Relaxed point defects in GaZn2BrSe3 (P1)

Each is one defect in a periodic cell, named by the atoms that it adds and removes. Nearby atoms may have rearranged, and its site needn't be the most stable one. Unless it was free, the lattice is the bulk crystal's, which may come from another functional.

Ga in place of one Zn atom (Br8Ga9Se24Zn15, charge -1), loosely relaxed in r2SCAN+rVV10:
56
Lattice="5.5207 4.0864 7.8211 5.5599 -4.0864 -7.8209 5.5022 11.6648 -7.8236" pbc="T T T"
Se 9.944 7.662 -13.734
Ga 11.083 7.62 -11.666
Br 9.566 3.843 -9.831
Zn 8.454 1.656 -9.665
Se 9.691 7.564 -9.699
Zn 8.352 9.578 -9.718
Zn 13.914 9.681 -9.666
Br 6.918 -1.915 -7.772
Ga 5.58 0.104 -7.793
Se 6.907 2.096 -7.785
Br 6.919 5.941 -7.791
Ga 11.232 7.895 -7.831
Ga 5.584 7.993 -7.841
Se 12.395 9.949 -7.814
Se 6.881 9.958 -7.83
Br 12.403 5.755 -7.746
Se 4.367 3.931 -5.95
Se 9.735 11.83 -5.959
Se 9.714 3.868 -5.913
Se 9.689 7.901 -5.877
Zn 8.363 5.869 -5.752
Zn 8.207 9.931 -5.783
Zn 13.793 9.985 -5.831
Ga 8.202 1.961 -5.728
Zn 11.168 7.992 -3.953
Zn 5.532 0.074 -3.916
Ga 11.048 3.875 -3.872
Se 12.468 5.885 -3.863
Zn 5.579 7.958 -3.894
Ga 11.022 11.784 -3.945
Se 6.921 -1.959 -3.821
Ga 5.438 3.928 -3.834
Se 6.934 5.916 -3.815
Se 6.971 2.021 -3.674
Se 7.038 9.854 -3.657
Se 12.551 9.947 -3.746
Br 4.079 0.04 -1.963
Br 9.789 0.026 -1.982
Br 9.789 7.987 -1.962
Se 9.655 3.895 -1.867
Se 9.662 11.71 -1.906
Se 4.245 3.808 -1.815
Zn 8.364 5.999 -1.761
Br 7.173 1.372 -0.045
Se 6.866 6.577 -0.022
Ga 6.191 4.051 0.088
Zn 8.418 1.918 1.913
Se 9.606 4.113 1.927
Se 4.122 4.171 1.918
Zn 8.179 6.265 1.936
Se 9.654 11.982 1.934
Zn 8.398 9.868 2.018
Zn 2.853 2.113 2.093
Zn 5.604 4.197 3.836
Se 6.958 2.111 3.886
Se 7.018 6.137 4.089
